Relaxed point defects in CuAsRa4S3 (P4/nmm)

Each is one defect in a periodic cell, named by the atoms that it adds and removes. Nearby atoms may have rearranged, and its site needn't be the most stable one. Unless it was free, the lattice is the bulk crystal's, which may come from another functional.

One S vacancy (As8Cu8Ra32S23), relaxed in r2SCAN:
71
Lattice="9.2903 0 0 0 9.2903 0 0 0 27.761" pbc="T T T"
Cu 3.484 1.161 0.002
Cu 8.129 1.161 0.002
Cu 1.161 3.484 0.002
Cu 5.806 3.486 0.004
Cu 3.486 5.806 0.004
Cu 8.127 5.806 0.004
Cu 1.161 8.129 0.002
Cu 5.806 8.127 0.004
As 1.161 1.161 1.316
As 5.806 1.161 1.312
As 1.161 5.806 1.312
As 5.806 5.806 1.32
Ra 3.483 3.483 2.307
Ra 8.129 3.483 2.307
Ra 3.483 8.129 2.307
Ra 8.129 8.129 2.307
Ra 1.161 1.161 5.6
Ra 5.806 1.161 5.599
S 3.484 3.484 5.635
S 8.129 3.484 5.635
Ra 1.161 5.806 5.599
Ra 5.806 5.806 5.598
S 3.484 8.129 5.635
S 8.129 8.129 5.635
S 1.161 1.161 8.872
S 5.806 1.161 8.87
Ra 3.484 3.484 8.922
Ra 8.129 3.484 8.922
S 1.161 5.806 8.87
S 5.806 5.806 8.869
Ra 3.484 8.129 8.922
Ra 8.129 8.129 8.922
Ra 1.161 1.161 12.221
Ra 5.806 1.161 12.219
S 3.484 3.484 12.228
S 8.129 3.484 12.228
Ra 1.161 5.806 12.219
Ra 5.806 5.806 12.219
S 3.484 8.129 12.228
S 8.129 8.129 12.228
S 1.161 1.161 15.54
S 5.806 1.161 15.53
Ra 3.485 3.485 15.532
Ra 8.128 3.485 15.532
S 1.161 5.806 15.53
S 5.806 5.806 15.53
Ra 3.485 8.128 15.532
Ra 8.128 8.128 15.532
Ra 1.161 1.161 18.823
Ra 5.806 1.161 18.829
Ra 1.161 5.806 18.829
Ra 5.806 5.806 18.826
S 3.481 3.481 18.892
S 8.132 3.481 18.892
S 3.481 8.132 18.892
S 8.132 8.132 18.892
S 5.806 1.161 22.12
S 1.161 5.806 22.12
S 5.806 5.806 22.127
Ra 3.495 3.495 22.161
Ra 8.117 3.495 22.161
Ra 3.495 8.117 22.161
Ra 8.117 8.117 22.161
Ra 1.161 1.161 25.476
Ra 5.806 1.161 25.46
Ra 1.161 5.806 25.46
Ra 5.806 5.806 25.466
As 3.486 3.486 26.453
As 8.127 3.486 26.453
As 3.486 8.127 26.453
As 8.127 8.127 26.453
